Relaxed structures from a DFT study of Cl on O's site in amorphous In-Zn oxide (In:Zn = 1:1)

They can include metastable forms and reference structures, such as a clean host or a free molecule. Learned potentials proposed many of the starting structures, and made any amorphous part.

A periodic cell (ClIn36O89Zn36, charge +1), relaxed in r2SCAN:
162
Lattice="12.8149 0 0 0 12.8149 0 0 0 12.8149" pbc="T T T"
O 8.782 9.584 0.022
O 2.486 5.514 0.068
O 11.287 11.711 0.426
O 1.262 11.591 0.483
O 6.245 1.146 0.717
Cl 8.349 3.434 0.714
Zn 5.353 9.152 0.747
O 3.722 10.232 0.706
Zn 7.029 5.345 0.784
In 4.804 12.338 0.836
O 6.348 10.93 0.96
O 8.364 6.682 1.206
O 3.755 3.387 1.291
In 4.165 5.569 1.302
Zn 11.584 1.859 1.363
In 9.952 10.445 1.398
O 11.398 3.811 1.462
In 10.586 6.965 1.53
O 0.059 6.498 1.734
Zn 12.709 12.271 1.662
In 8.116 0.691 1.779
O 5.367 7.552 1.772
Zn 2.197 10.495 1.868
In 2.178 2.071 1.952
O 3.887 0.801 2.332
In 5.402 2.472 2.273
O 5.98 4.606 2.284
O 0.293 1.205 2.355
O 10.754 8.8 2.435
O 9.97 1.456 2.482
Zn 7.232 7.539 2.57
O 8.89 11.739 2.635
Zn 7.079 10.843 2.813
Zn 1.476 7.169 2.943
In 9.751 3.479 2.985
O 1.276 9.056 2.96
O 8.024 9.194 2.981
In 12.533 4.804 3.055
O 10.463 5.617 3.08
O 3.253 6.242 3.074
O 11.979 11.353 3.146
O 1.449 3.488 3.333
O 6.953 1.543 3.368
Zn 4.637 7.564 3.564
Zn 12.257 9.438 3.555
O 2.467 11.43 3.584
Zn 10.287 12.673 3.798
Zn 3.586 0.096 4.204
O 11.474 3.323 4.208
O 5.985 11.518 4.227
Zn 0.15 2.03 4.287
O 6.438 6.977 4.3
O 8.325 4.224 4.357
In 6.275 4.877 4.36
O 0.858 5.981 4.418
O 4.553 3.642 4.521
In 2.717 4.719 4.468
In 9.365 9.232 4.509
Zn 2.437 9.676 4.509
In 0.558 11.985 4.639
Zn 9.593 5.831 4.7
O 1.743 0.945 4.884
O 3.985 8.685 4.916
O 11.756 0.499 4.959
In 6.882 0.482 5.249
O 11.189 9.756 5.189
O 8.991 12.686 5.352
O 9.248 7.449 5.552
In 5.632 9.972 5.596
O 4.644 0.81 5.655
O 1.108 10.305 5.784
O 7.705 9.588 5.916
Zn 11.274 3.624 6.12
Zn 4.852 2.697 6.221
O 2.942 5.71 6.344
In 7.268 7.375 6.345
O 0.287 3.923 6.424
O 10.054 5.08 6.444
O 6.669 5.283 6.444
O 6.877 2.252 6.494
In 8.343 3.768 6.492
In 0.771 5.939 6.572
Zn 8.435 11.229 6.605
Zn 3.732 7.457 6.696
In 10.729 0.422 6.76
Zn 1.952 0.979 6.762
O 12.317 7.484 6.828
Zn 12.338 9.425 6.758
O 4.255 10.691 6.916
O 10.061 2.391 7.091
O 5.51 8.208 7.123
Zn 2.286 10.48 7.347
O 6.807 12.182 7.269
Zn 4.723 12.492 7.286
In 10.388 6.964 7.43
O 12.693 0.8 7.573
O 2.303 2.647 7.805
Zn 0.33 2.688 7.898
O 9.727 11.852 7.94
O 2.445 12.343 7.927
O 4.85 3.549 7.999
O 2.666 8.632 7.978
Zn 3.047 4.611 8.235
Zn 5.672 5.377 8.156
O 8.266 7.026 8.161
O 12.508 10.601 8.258
Zn 4.602 9.382 8.4
O 8.123 3.836 8.553
In 6.596 2.264 8.655
O 1.294 5.549 8.656
O 10.423 8.637 8.717
O 4.931 0.815 8.856
O 4.04 6.336 9.006
Zn 7.879 12.165 9.008
In 0.634 12.274 9.061
In 9.855 2.688 9.227
O 10.822 5.884 9.269
Zn 8.482 8.578 9.294
O 11.961 2.995 9.41
In 10.691 10.614 9.37
In 3.347 1.97 9.457
O 8.377 1.224 9.583
Zn 12.503 4.997 9.607
In 2.134 7.323 9.557
In 8.538 5.538 9.775
O 8.426 10.392 9.844
O 6.412 5.652 9.959
O 4.752 10.287 10.008
Zn 4.941 12.183 10.119
O 1.57 1.036 10.248
O 11.69 12.28 10.483
O 3.445 3.695 10.561
In 11.084 7.587 10.587
O 6.132 2.597 10.685
O 1.539 10.982 10.658
O 0.42 7.303 10.795
O 8.9 7.319 10.829
O 6.719 12.261 10.796
O 9.418 3.935 10.877
In 5.15 7.12 10.856
Zn 5.311 4.249 10.964
In 0.203 2.304 11.156
O 3.298 8.045 11.192
O 11.229 9.539 11.227
In 3.253 10.129 11.44
O 0.032 4.389 11.523
In 7.347 1.28 11.588
In 7.397 10.581 11.734
In 12.656 10.805 11.842
O 3.896 12.421 11.786
Zn 10.502 0.164 11.881
O 6.316 8.601 11.88
Zn 2.064 0.118 11.992
O 11.298 1.933 12.245
Zn 2.738 3.673 12.326
In 10.827 4.197 12.3
O 5.474 5.572 12.436
O 11.097 6.349 12.447
In 0.599 6.197 12.539
Zn 8.097 7.83 12.463
O 8.751 0.186 12.621
O 1.69 1.999 12.715

A periodic cell (ClIn36O89Zn36, charge +1), relaxed in HSE06:
162
Lattice="12.8149 0 0 0 12.8149 0 0 0 12.8149" pbc="T T T"
O 2.493 5.517 0.076
O 11.267 11.688 0.426
O 1.232 11.585 0.476
O 6.248 1.148 0.717
Cl 8.36 3.461 0.733
Zn 5.324 9.145 0.746
O 3.695 10.214 0.671
Zn 7.023 5.357 0.804
In 4.813 12.346 0.832
O 6.313 10.919 0.971
O 8.367 6.697 1.207
O 3.758 3.386 1.304
In 4.165 5.554 1.31
Zn 11.572 1.886 1.375
In 9.902 10.435 1.37
O 11.383 3.835 1.462
In 10.6 6.944 1.523
O 0.072 6.465 1.723
Zn 12.687 12.268 1.658
In 8.129 0.729 1.781
O 5.384 7.554 1.783
In 2.176 2.076 1.944
Zn 2.187 10.493 1.851
In 5.408 2.465 2.246
O 3.882 0.807 2.317
O 0.293 1.21 2.336
O 5.975 4.594 2.293
O 10.797 8.809 2.312
O 9.966 1.486 2.508
Zn 7.245 7.57 2.577
O 8.89 11.765 2.599
Zn 7.095 10.851 2.808
Zn 1.474 7.158 2.93
O 1.281 9.045 2.95
In 9.76 3.504 2.989
O 8.084 9.211 2.979
In 12.543 4.796 3.054
O 10.478 5.633 3.093
O 3.263 6.242 3.069
O 11.994 11.367 3.164
O 1.463 3.485 3.334
O 6.932 1.537 3.36
Zn 12.237 9.439 3.493
Zn 4.652 7.549 3.576
O 2.462 11.431 3.569
Zn 10.284 12.679 3.801
Zn 3.562 0.116 4.197
O 11.484 3.329 4.198
Zn 0.142 2.006 4.266
O 6.456 6.97 4.303
O 6.028 11.498 4.258
O 8.329 4.219 4.363
In 6.287 4.877 4.359
O 0.864 5.965 4.411
In 2.72 4.732 4.461
Zn 2.436 9.678 4.485
O 4.554 3.687 4.55
In 9.346 9.229 4.557
In 0.559 11.971 4.641
Zn 9.59 5.832 4.708
O 1.73 0.922 4.898
O 3.998 8.701 4.909
O 11.758 0.485 4.979
In 6.882 0.488 5.242
O 11.189 9.713 5.152
O 8.985 12.69 5.35
O 4.654 0.812 5.644
O 9.23 7.442 5.567
In 5.63 9.972 5.614
O 1.117 10.302 5.777
O 7.7 9.588 5.934
Zn 11.257 3.623 6.108
Zn 4.867 2.7 6.217
O 2.924 5.73 6.334
O 10.039 5.075 6.448
O 6.672 5.282 6.442
In 7.26 7.365 6.361
O 6.886 2.251 6.499
In 8.336 3.774 6.502
O 0.256 3.935 6.458
In 0.764 5.931 6.565
Zn 8.418 11.251 6.61
Zn 3.728 7.476 6.697
Zn 12.341 9.411 6.736
In 10.725 0.429 6.768
Zn 1.909 0.973 6.782
O 12.305 7.462 6.819
O 4.272 10.702 6.936
O 10.059 2.389 7.102
O 5.515 8.212 7.128
Zn 2.29 10.484 7.34
O 6.815 12.212 7.28
Zn 4.742 12.51 7.282
In 10.386 6.948 7.438
O 12.679 0.802 7.596
O 2.29 2.648 7.814
Zn 0.314 2.691 7.919
O 9.742 11.846 7.935
O 2.421 12.338 7.938
O 4.854 3.543 8.003
O 2.681 8.637 7.999
Zn 3.044 4.614 8.216
Zn 5.681 5.361 8.172
O 8.27 7.007 8.162
O 12.505 10.599 8.242
Zn 4.601 9.398 8.418
O 8.121 3.838 8.557
O 1.295 5.56 8.648
In 6.597 2.258 8.655
O 10.429 8.624 8.711
O 4.917 0.821 8.872
O 4.04 6.318 9.024
Zn 7.904 12.175 9.016
In 0.621 12.264 9.067
In 9.849 2.7 9.228
O 10.826 5.888 9.272
Zn 8.501 8.561 9.293
In 3.327 1.965 9.449
O 11.949 3 9.433
In 10.701 10.596 9.353
O 8.381 1.234 9.574
Zn 12.51 5.005 9.613
In 2.139 7.311 9.552
In 8.536 5.535 9.781
O 8.404 10.379 9.819
O 6.417 5.653 9.976
O 4.774 10.302 10.036
Zn 4.95 12.207 10.156
O 1.556 1.036 10.252
O 11.682 12.254 10.479
O 3.462 3.658 10.575
In 11.092 7.576 10.586
O 6.171 2.596 10.679
O 1.529 10.98 10.671
O 0.428 7.272 10.792
O 8.914 7.307 10.83
O 6.738 12.263 10.821
O 9.43 3.944 10.876
In 5.13 7.085 10.872
Zn 5.321 4.23 10.964
In 0.214 2.313 11.161
O 3.302 8.05 11.162
O 11.249 9.524 11.197
In 3.243 10.125 11.422
O 0.04 4.386 11.53
In 7.361 1.285 11.588
In 7.316 10.516 11.668
In 12.638 10.803 11.841
O 3.891 12.434 11.807
Zn 10.523 0.173 11.893
O 6.296 8.568 11.876
Zn 2.054 0.11 11.993
O 11.33 1.941 12.251
Zn 2.745 3.674 12.331
In 10.838 4.195 12.292
O 5.463 5.559 12.447
O 11.105 6.339 12.446
In 0.608 6.184 12.535
Zn 8.112 7.836 12.458
O 8.788 0.309 12.643
O 1.695 2.003 12.717
O 8.732 9.62 12.796

A periodic cell (In36O90Zn36), relaxed in r2SCAN:
162
Lattice="12.8149 0 0 0 12.8149 0 0 0 12.8149" pbc="T T T"
O 8.77 9.609 0.006
O 2.575 5.591 0.071
O 1.262 11.647 0.516
O 11.293 11.693 0.471
O 6.332 1.306 0.731
O 3.733 10.312 0.697
Zn 7.388 5.033 0.831
Zn 5.355 9.235 0.78
In 4.892 12.473 0.816
O 8.794 3.728 0.972
O 6.36 11.002 0.97
O 8.393 6.727 1.25
In 4.319 5.635 1.294
O 3.805 3.461 1.351
In 9.877 10.487 1.422
Zn 11.697 1.93 1.455
O 11.634 3.868 1.491
In 10.591 7.043 1.545
Zn 12.694 12.306 1.697
In 8.22 0.896 1.781
O 0.111 6.585 1.759
O 5.369 7.643 1.803
Zn 2.24 10.572 1.894
In 2.23 2.136 2.009
In 5.449 2.544 2.339
O 6.103 4.628 2.289
O 3.951 0.859 2.357
O 0.385 1.202 2.432
O 10.071 1.525 2.537
O 10.77 8.88 2.451
Zn 7.245 7.594 2.551
O 8.883 11.863 2.622
Zn 7.107 10.947 2.831
In 9.757 3.612 2.856
Zn 1.551 7.227 2.932
O 1.317 9.118 2.983
O 8.053 9.274 2.968
In 12.581 4.883 3.105
O 10.541 5.715 3.107
O 3.319 6.277 3.062
O 12.005 11.416 3.215
O 7.003 1.597 3.406
O 1.498 3.533 3.403
Zn 4.657 7.623 3.602
Zn 12.287 9.494 3.562
O 2.507 11.485 3.618
Zn 10.322 12.748 3.82
Zn 3.631 0.142 4.231
O 11.474 3.392 4.195
Zn 0.181 2.113 4.343
O 6.47 7.049 4.31
O 6.004 11.559 4.266
O 8.384 4.285 4.382
In 6.351 4.943 4.359
O 0.927 6.056 4.445
O 4.622 3.696 4.51
In 2.784 4.787 4.479
In 9.39 9.245 4.513
Zn 2.459 9.726 4.546
Zn 9.661 5.857 4.731
In 0.601 12.061 4.668
O 11.795 0.572 5.007
O 1.791 1.002 4.952
O 4.001 8.727 4.964
O 11.218 9.748 5.21
In 6.931 0.515 5.267
O 9.033 12.697 5.381
O 9.274 7.476 5.58
In 5.645 10.01 5.633
O 4.69 0.857 5.676
O 1.137 10.369 5.82
O 7.725 9.619 5.923
Zn 11.288 3.631 6.099
Zn 4.904 2.748 6.212
O 0.31 3.923 6.429
O 2.969 5.734 6.378
In 7.291 7.418 6.369
O 6.919 2.287 6.503
In 8.384 3.807 6.493
O 10.108 5.112 6.481
O 6.692 5.331 6.451
In 0.792 5.943 6.597
Zn 8.466 11.245 6.633
In 10.756 0.448 6.798
Zn 1.961 1.018 6.832
Zn 3.762 7.467 6.803
Zn 12.373 9.45 6.774
O 12.354 7.504 6.889
O 4.271 10.745 6.956
O 10.086 2.419 7.109
O 5.537 8.26 7.174
O 6.838 12.213 7.293
Zn 4.761 12.543 7.309
Zn 2.298 10.528 7.399
In 10.412 6.987 7.472
O 12.711 0.829 7.628
Zn 0.325 2.731 7.944
O 2.299 2.678 7.902
O 4.873 3.584 7.987
O 2.695 8.684 8.048
O 9.761 11.862 7.969
O 2.459 12.388 8.007
Zn 5.676 5.406 8.152
O 8.284 7.052 8.183
Zn 3.056 4.615 8.283
O 12.534 10.624 8.285
O 8.143 3.882 8.55
Zn 4.625 9.448 8.45
In 6.608 2.314 8.657
O 1.284 5.56 8.691
O 10.44 8.642 8.775
O 4.945 0.867 8.875
O 4.029 6.352 8.999
Zn 7.912 12.207 9.032
In 0.638 12.306 9.124
In 9.872 2.744 9.243
O 10.793 5.888 9.317
Zn 8.493 8.593 9.326
In 10.718 10.616 9.404
In 3.338 1.964 9.541
O 11.962 3.017 9.452
O 8.399 1.265 9.559
In 2.132 7.335 9.6
Zn 12.491 5.032 9.686
In 8.536 5.556 9.812
O 8.415 10.415 9.844
O 6.407 5.681 9.947
O 4.817 10.371 10.053
Zn 5.003 12.269 10.171
O 1.54 1.072 10.337
O 11.705 12.268 10.527
O 3.499 3.711 10.61
O 6.162 2.627 10.688
In 11.075 7.575 10.662
O 1.551 10.977 10.691
O 0.426 7.281 10.847
O 9.322 3.899 10.932
In 5.18 7.112 10.906
O 8.875 7.34 10.867
O 6.775 12.344 10.866
Zn 5.366 4.275 11.028
In 0.198 2.393 11.244
O 3.35 8.086 11.181
O 11.253 9.537 11.26
In 3.286 10.171 11.446
In 7.458 1.399 11.591
O 12.757 4.426 11.575
In 7.368 10.586 11.717
O 3.914 12.549 11.805
Zn 10.569 0.192 11.939
O 6.303 8.637 11.909
In 12.675 10.8 11.892
Zn 2.067 0.182 12.073
O 11.326 1.95 12.34
Zn 2.804 3.732 12.386
In 10.595 4.162 12.502
O 5.686 5.562 12.491
O 11.063 6.339 12.495
Zn 8.059 7.827 12.512
In 0.6 6.145 12.595
O 8.824 0.326 12.651
O 1.728 2.079 12.777

A periodic cell (ClIn36O89Zn36, charge -1), relaxed in r2SCAN:
162
Lattice="12.8149 0 0 0 12.8149 0 0 0 12.8149" pbc="T T T"
O 8.44 9.494 0.157
O 1.289 11.556 0.264
O 11.348 11.831 0.335
O 2.307 5.458 0.51
O 6.306 0.946 0.687
O 3.614 10.077 0.68
Zn 5.206 9.011 0.845
O 6.182 10.796 0.929
In 4.735 12.265 0.858
In 10.061 10.344 1.043
O 3.941 3.424 1.241
Zn 11.717 1.867 1.277
In 4.297 5.549 1.386
O 11.498 3.801 1.491
O 8.403 6.721 1.457
Zn 12.809 12.322 1.521
In 8.321 0.688 1.669
In 10.624 7.049 1.65
O 0.012 6.631 1.809
O 5.405 7.377 1.763
Zn 2.09 10.452 1.772
In 2.271 2.275 1.853
Zn 7.924 4.891 1.873
In 5.573 2.444 2.078
O 0.464 1.227 2.249
O 3.948 0.875 2.257
O 10.166 1.376 2.418
O 6.092 4.558 2.447
O 8.98 11.62 2.42
O 10.449 8.892 2.597
Zn 7.133 10.942 2.633
Zn 7.178 7.549 2.704
O 1.195 9.067 2.911
In 9.777 3.432 2.99
Zn 1.531 7.179 2.951
O 12.091 11.39 3.017
In 12.556 4.857 3.087
O 7.181 1.689 3.204
O 10.609 5.735 3.241
O 3.272 6.218 3.182
O 1.464 3.536 3.349
O 2.444 11.521 3.4
O 7.437 9.256 3.501
Zn 12.154 9.486 3.464
Zn 4.674 7.427 3.68
Zn 10.408 12.542 3.658
Zn 3.567 0.178 4.075
O 4.267 9.169 4.142
Zn 0.174 2.019 4.184
O 11.498 3.32 4.247
O 6.163 11.787 4.15
Zn 2.52 9.733 4.321
O 6.404 6.854 4.417
O 8.363 4.321 4.542
O 0.865 6.046 4.481
In 9.253 9.296 4.531
In 0.627 12.005 4.546
In 2.653 4.744 4.611
In 6.259 4.758 4.569
O 4.464 3.7 4.695
O 1.752 0.965 4.842
Zn 9.649 5.881 4.817
O 11.81 0.475 4.89
In 7.006 0.683 5.077
O 11.098 9.95 5.111
In 5.804 9.988 5.24
O 9.046 12.73 5.224
O 9.207 7.525 5.636
O 1.184 10.26 5.619
O 4.463 0.844 5.681
Zn 11.306 3.704 6.145
O 7.707 9.689 6.152
O 6.846 2.364 6.334
Zn 4.694 2.708 6.327
In 7.234 7.373 6.44
O 2.821 5.652 6.524
Zn 12.361 9.511 6.524
In 10.714 0.477 6.64
Zn 2.4 0.907 6.631
In 8.387 3.849 6.614
O 0.29 4.042 6.566
O 10.122 5.174 6.6
O 6.679 5.29 6.631
In 0.707 6.073 6.626
Zn 8.344 11.415 6.553
O 4.438 10.672 6.703
O 12.212 7.616 6.814
O 5.407 8.188 6.972
O 10.056 2.433 7.082
Zn 2.441 10.431 7.12
Zn 4.936 12.428 7.147
Zn 3.806 7.145 7.206
O 6.927 12.557 7.374
In 10.375 7.077 7.586
O 12.471 0.778 7.735
O 2.385 2.533 7.676
Zn 0.428 2.547 7.789
O 2.363 12.198 7.79
O 9.659 11.965 7.883
O 2.696 8.681 7.954
O 12.464 10.573 8.097
O 4.937 3.329 8.15
Zn 5.738 5.116 8.325
O 8.292 7.089 8.258
Zn 4.718 9.468 8.262
In 6.636 2 8.521
Zn 2.723 4.846 8.649
O 8.107 3.744 8.658
O 4.837 0.64 8.778
O 1.118 6.039 8.766
O 4.163 6.19 8.928
In 0.643 12.199 8.981
O 10.484 8.655 9.142
In 10.649 10.68 9.12
Zn 7.914 12.136 9.111
In 9.964 2.635 9.226
O 12.097 3.112 9.33
In 3.498 2.063 9.39
O 10.745 6.007 9.418
Zn 8.449 8.545 9.482
O 8.38 1.215 9.619
Zn 12.425 5.095 9.585
In 1.605 8.029 9.609
In 8.615 5.496 9.85
O 8.421 10.38 9.899
O 4.797 10.212 9.976
O 6.514 5.611 10.095
Zn 4.894 12.138 10.116
O 1.621 0.862 10.216
O 2.563 3.673 10.3
O 1.382 10.293 10.424
O 11.674 11.957 10.45
O 5.765 2.342 10.585
In 4.91 6.958 10.805
O 6.686 12.175 10.829
O 9.598 3.876 10.852
In 0.591 2.575 10.986
O 8.768 7.282 11.013
In 10.9 7.619 10.991
O 0.211 7.595 11.058
O 3.127 8.005 11.084
Zn 5.868 4.122 11.171
In 3.229 10.082 11.422
In 7.263 1.233 11.547
O 0.052 4.579 11.489
In 7.118 10.351 11.67
Zn 10.695 0.28 11.789
In 12.634 10.568 11.832
O 3.832 12.246 11.779
O 6.109 8.403 11.898
Zn 2.1 0.261 12.035
O 11.66 1.961 12.118
O 4.701 5.302 12.112
Zn 2.99 4.045 12.174
In 10.955 4.123 12.321
O 8.935 0.525 12.502
O 11.264 9.163 12.46
O 1.945 2.136 12.614
O 10.992 6.232 12.616
In 0.595 6.292 12.629
Zn 7.845 7.649 12.645
Cl 7.581 3.643 12.751

A periodic cell (ClIn36O89Zn36, charge -1), relaxed in HSE06:
162
Lattice="12.8149 0 0 0 12.8149 0 0 0 12.8149" pbc="T T T"
O 8.41 9.524 0.13
O 1.271 11.564 0.269
O 11.34 11.82 0.346
O 2.332 5.481 0.484
O 3.582 10.019 0.65
O 6.327 0.978 0.685
Zn 5.201 9.011 0.822
In 4.774 12.313 0.847
In 10.039 10.335 1.009
O 6.148 10.807 0.955
Zn 11.733 1.9 1.282
O 3.946 3.429 1.265
In 4.311 5.547 1.374
O 8.412 6.714 1.447
O 11.56 3.833 1.474
Zn 12.8 12.32 1.536
In 8.349 0.712 1.671
In 10.625 7.015 1.664
Zn 7.973 4.847 1.842
O 0.026 6.615 1.797
O 5.401 7.379 1.753
Zn 2.1 10.454 1.76
In 2.273 2.292 1.853
In 5.592 2.461 2.07
O 3.958 0.885 2.249
O 0.477 1.234 2.235
O 10.196 1.362 2.425
O 6.111 4.557 2.426
O 8.971 11.635 2.384
O 10.469 8.891 2.533
Zn 7.178 7.531 2.688
Zn 7.138 10.935 2.655
In 9.782 3.436 2.938
Zn 1.535 7.168 2.931
O 1.207 9.059 2.907
O 12.109 11.393 3.041
In 12.565 4.859 3.104
O 7.155 1.642 3.203
O 3.29 6.223 3.16
O 10.681 5.807 3.304
O 1.485 3.543 3.355
Zn 12.152 9.479 3.436
O 2.437 11.517 3.396
O 7.493 9.236 3.458
Zn 4.68 7.45 3.656
Zn 10.42 12.536 3.653
Zn 3.531 0.2 4.061
Zn 0.154 2.001 4.162
O 11.49 3.318 4.224
O 4.264 9.154 4.229
O 6.198 11.767 4.214
Zn 2.51 9.738 4.309
O 6.402 6.862 4.416
In 6.279 4.783 4.543
O 0.887 6.037 4.475
In 9.259 9.24 4.515
O 8.341 4.295 4.589
In 2.68 4.77 4.592
In 0.625 11.995 4.566
O 4.489 3.742 4.704
O 1.725 0.952 4.832
Zn 9.617 5.839 4.819
O 11.808 0.454 4.921
In 7.059 0.67 5.077
O 11.089 9.89 5.089
O 9.057 12.71 5.233
In 5.787 9.993 5.3
O 9.185 7.497 5.635
O 1.183 10.262 5.627
O 4.39 0.851 5.705
Zn 11.265 3.707 6.118
O 7.702 9.668 6.121
Zn 4.748 2.709 6.301
O 6.85 2.314 6.362
In 7.226 7.362 6.448
O 2.812 5.684 6.497
Zn 12.354 9.496 6.522
In 10.686 0.481 6.647
Zn 2.415 0.928 6.614
In 8.357 3.848 6.634
O 0.225 4.067 6.601
O 10.089 5.162 6.62
O 6.659 5.289 6.627
In 0.709 6.066 6.615
Zn 8.342 11.385 6.558
O 12.208 7.595 6.818
O 4.431 10.683 6.752
O 5.424 8.188 7.022
O 10.031 2.43 7.089
Zn 2.425 10.444 7.142
Zn 4.95 12.448 7.143
Zn 3.797 7.16 7.231
O 6.929 12.527 7.382
In 10.372 7.058 7.577
O 2.338 2.542 7.675
O 12.403 0.802 7.769
Zn 0.389 2.56 7.801
O 2.308 12.22 7.782
O 9.661 11.938 7.88
O 2.699 8.697 7.993
O 4.933 3.306 8.146
O 12.455 10.586 8.089
Zn 5.728 5.103 8.321
O 8.304 7.082 8.25
Zn 4.704 9.48 8.3
In 6.626 1.996 8.545
O 8.096 3.748 8.67
Zn 2.708 4.857 8.675
O 4.818 0.636 8.795
O 1.119 6.048 8.759
O 4.161 6.172 8.934
In 0.602 12.231 8.961
O 10.491 8.658 9.132
In 10.655 10.671 9.119
Zn 7.925 12.14 9.115
In 9.957 2.657 9.221
In 3.462 2.054 9.344
O 12.081 3.114 9.358
O 10.746 6.018 9.413
Zn 8.471 8.534 9.481
O 8.389 1.223 9.61
Zn 12.424 5.099 9.585
In 1.611 8.017 9.63
In 8.618 5.504 9.848
O 8.39 10.369 9.886
O 4.816 10.236 10.019
O 6.517 5.622 10.082
O 1.592 0.86 10.224
Zn 4.905 12.167 10.164
O 2.57 3.648 10.298
O 11.664 11.949 10.447
O 1.38 10.261 10.454
O 5.799 2.329 10.577
O 9.62 3.898 10.846
In 4.913 6.935 10.808
O 6.703 12.187 10.863
In 0.588 2.577 10.996
O 8.787 7.275 11.008
In 10.915 7.614 10.979
Zn 5.879 4.12 11.146
O 0.22 7.555 11.063
O 3.158 8.002 11.052
In 3.228 10.072 11.418
In 7.289 1.248 11.547
O 0.057 4.575 11.491
In 7.083 10.333 11.635
Zn 10.712 0.288 11.81
In 12.633 10.589 11.828
O 3.827 12.255 11.815
O 6.112 8.389 11.885
Zn 2.092 0.265 12.039
O 11.671 1.971 12.124
O 4.706 5.287 12.104
Zn 2.992 4.043 12.173
In 10.965 4.136 12.321
O 11.238 9.204 12.375
O 8.955 0.595 12.513
O 1.95 2.146 12.62
O 10.996 6.242 12.619
In 0.595 6.27 12.635
Zn 7.871 7.66 12.638
Cl 7.571 3.662 12.694

A periodic cell (In36O90Zn36), relaxed in r2SCAN:
162
Lattice="12.8149 0 0 0 12.8149 0 0 0 12.8149" pbc="T T T"
O 1.845 2.045 0.009
O 2.471 5.605 0.058
O 8.181 9.689 0.181
O 1.179 11.453 0.363
O 11.276 11.661 0.377
In 5.099 12.737 0.573
O 6.474 1.536 0.711
O 3.213 9.388 0.665
Zn 5.07 9.091 0.953
O 8.912 3.568 1.137
In 9.822 10.399 1.141
O 5.818 10.901 1.137
In 4.263 5.683 1.3
Zn 11.819 1.86 1.393
O 3.832 3.519 1.355
Zn 7.78 5.045 1.373
O 8.387 6.86 1.413
O 11.706 3.78 1.553
In 10.67 7.216 1.553
Zn 12.693 12.236 1.553
In 8.405 1.054 1.708
O 0.077 6.662 1.721
Zn 2.191 10.474 1.8
O 5.423 7.468 1.851
In 2.313 2.094 2.099
O 4.122 0.92 2.284
In 5.518 2.631 2.322
O 6.155 4.677 2.322
O 0.469 1.09 2.383
O 8.827 11.84 2.417
O 10.249 1.481 2.604
Zn 7.024 11.082 2.644
Zn 7.201 7.685 2.709
O 10.341 8.954 2.715
In 9.935 3.557 3.015
Zn 1.477 7.288 2.967
O 1.076 9.143 3.039
In 12.618 4.941 3.058
O 10.571 5.747 3.096
O 3.215 6.307 3.062
O 11.984 11.452 3.136
O 7.144 1.732 3.34
O 1.507 3.574 3.37
O 2.563 11.52 3.411
O 7.387 9.402 3.542
Zn 12.058 9.564 3.588
Zn 4.649 7.473 3.679
Zn 10.387 12.605 3.725
Zn 4.056 12.675 4.008
O 5.971 11.84 4.226
Zn 0.161 2.098 4.278
O 11.619 3.497 4.404
O 8.464 4.322 4.417
In 6.393 4.871 4.448
O 6.419 6.954 4.435
Zn 2.437 9.74 4.369
O 4.602 3.729 4.506
In 2.748 4.832 4.508
O 0.845 6.052 4.515
O 4.156 9.073 4.454
In 0.697 12.145 4.45
In 9.207 9.316 4.598
O 1.788 1.083 4.751
Zn 9.734 5.955 4.754
O 11.836 0.56 4.978
In 7.04 0.665 5.151
In 5.779 9.975 5.325
O 11.039 9.973 5.277
O 9.051 12.685 5.284
O 9.18 7.522 5.635
O 4.465 0.843 5.734
O 1.158 10.442 5.657
Zn 4.816 2.736 6.171
O 7.672 9.665 6.21
Zn 11.354 3.773 6.286
O 2.869 5.802 6.347
O 6.888 2.378 6.35
Zn 2.46 0.86 6.501
In 8.418 3.844 6.548
O 10.065 5.205 6.548
In 7.216 7.361 6.495
Zn 12.455 9.477 6.51
O 6.686 5.252 6.566
Zn 8.356 11.361 6.577
In 10.708 0.46 6.684
In 0.817 6.095 6.716
O 12.211 7.582 6.825
O 4.532 10.726 6.838
O 10.086 2.424 7.116
Zn 2.523 10.515 7.076
O 5.444 8.167 7.193
Zn 3.766 7.201 7.284
Zn 4.94 12.503 7.29
O 12.791 4.299 7.392
O 6.959 12.595 7.364
O 2.135 2.428 7.566
In 10.366 7.065 7.604
O 2.439 12.263 7.842
O 12.395 0.512 7.906
O 2.719 8.783 7.93
O 9.731 11.816 7.897
Zn 0.271 2.34 7.969
O 4.877 3.272 8.046
Zn 5.603 5.085 8.224
O 8.316 7.119 8.274
O 0.013 10.153 8.323
Zn 4.728 9.518 8.408
In 6.617 2.068 8.542
O 8.128 3.741 8.608
O 4.847 0.742 8.933
O 1.03 6.304 8.933
O 4.113 6.144 8.96
In 10.912 10.614 9.024
Zn 8.021 12.116 9.025
In 0.792 12.092 9.137
In 3.327 2.148 9.19
O 10.39 8.681 9.229
In 9.864 2.633 9.291
Zn 12.322 4.929 9.384
O 11.928 2.867 9.507
Zn 2.521 5.274 9.503
O 10.666 5.955 9.457
In 1.361 8.406 9.503
Zn 8.367 8.614 9.494
O 8.347 1.127 9.587
In 8.538 5.504 9.846
O 6.454 5.63 9.946
O 7.993 10.42 9.872
O 4.867 10.368 10.112
O 1.582 0.907 10.317
Zn 4.805 12.304 10.312
O 2.613 3.627 10.475
O 6.039 2.533 10.629
O 1.419 10.431 10.571
O 11.713 11.747 10.561
In 4.918 7.017 10.79
O 3.099 8.036 10.768
O 9.259 3.765 11.011
O 8.662 7.316 11.03
In 10.798 7.549 11.044
In 0.478 2.547 11.156
Zn 5.886 4.236 11.209
O 0.114 7.957 11.204
O 12.73 4.567 11.413
In 3.252 9.989 11.512
O 6.369 12.445 11.504
In 7.502 1.45 11.568
In 6.824 10.426 11.621
Zn 10.763 0.163 11.845
O 5.962 8.482 11.946
In 12.574 10.263 12.001
O 3.687 12.174 11.959
Zn 1.954 0.167 12.139
O 11.596 1.905 12.266
O 5.287 5.567 12.32
Zn 2.857 3.763 12.428
In 10.677 4.02 12.506
In 0.556 6.269 12.507
O 9.035 0.604 12.565
O 10.945 6.131 12.619
Zn 7.735 7.81 12.64
O 11.027 8.959 12.766
